LaZnAlGaPb (P4mm)

This crystal was built from LaZnAl2Si (I4mm; itself a constructed crystal) by replacing Si by Ge, then making a 2 + 2 superlattice of Al and Ga (001) planes (on the ordered crystal's own axes), then replacing Ge by Pb.

VASP relaxed the cell in r2SCAN, with PBE PAW potentials (Al, Zn, Ga_d, La, Pb_d), a 500 eV cutoff, Gaussian smearing of 0.1 eV. A copy was also relaxed with PBEsol (VASP) and the machine-learned potential PET-OMAD-S.

Computing times, on virtual CPUs of a shared Intel Xeon server
Method | k-points | One run
r2SCAN (VASP) | 8×8×2 | 13 min on 16 CPUs
PBEsol (VASP) | 8×8×2 | 3.9 min on 16 CPUs
v2-sregTM (VASP) | 8×8×2 | 10 min on 16 CPUs
PET-OMAD-S | n/a | under 1 s on 1 CPU
One run is the wall time to compute the 20-atom cell from scratch, at fixed geometry with those k-points, plus any analysis of its bands, orbitals and charges, which differs between methods.

A machine-learned potential finds that this structure, once disturbed, distorts and gains at least 12 meV per atom. The density of states is a broadened average over interpolated bands, and can be 20% or more from the value at the Fermi level itself.

Property | r2SCAN | PBEsol | PET-OMAD-S
Formation energy (eV/atom) | −0.331 | −0.286 | −0.249
Volume per atom (Å³) | 22.89 | 22.33 | 22.89
Density of states within 0.4 eV of E_F (states/eV per atom) | 0.46 | 0.48 | n/a

It has no band gap in r2SCAN. r2SCAN in the program GPAW has no result, as it didn't converge within the allowed steps. PBEsol in the program GPAW has no result, as it didn't converge within the allowed steps.

At 0 K, PET-OMAD-S finds it unstable, with imaginary vibration at the zone centre (down to 31i cm⁻¹).

The crystal is tetragonal (P4mm). Its primitive cell in extended XYZ format, in Å:
20
Lattice="4.4632 0 0 0 4.4632 0 0 0 22.9828" pbc="T T T"
Ga 2.232 0 2.794
Ga 0 2.232 8.462
Ga 0 2.232 2.794
Ga 2.232 0 8.462
Al 2.232 0 14.234
Al 0 2.232 20.042
Al 0 2.232 14.234
Al 2.232 0 20.042
Pb 0 0 4.608
Pb 0 0 16.089
Pb 2.232 2.232 10.278
Pb 2.232 2.232 21.906
Zn 2.232 2.232 1.648
Zn 2.232 2.232 13.016
Zn 0 0 7.317
Zn 0 0 18.838
La 0 0 0.167
La 0 0 11.621
La 2.232 2.232 5.879
La 2.232 2.232 17.392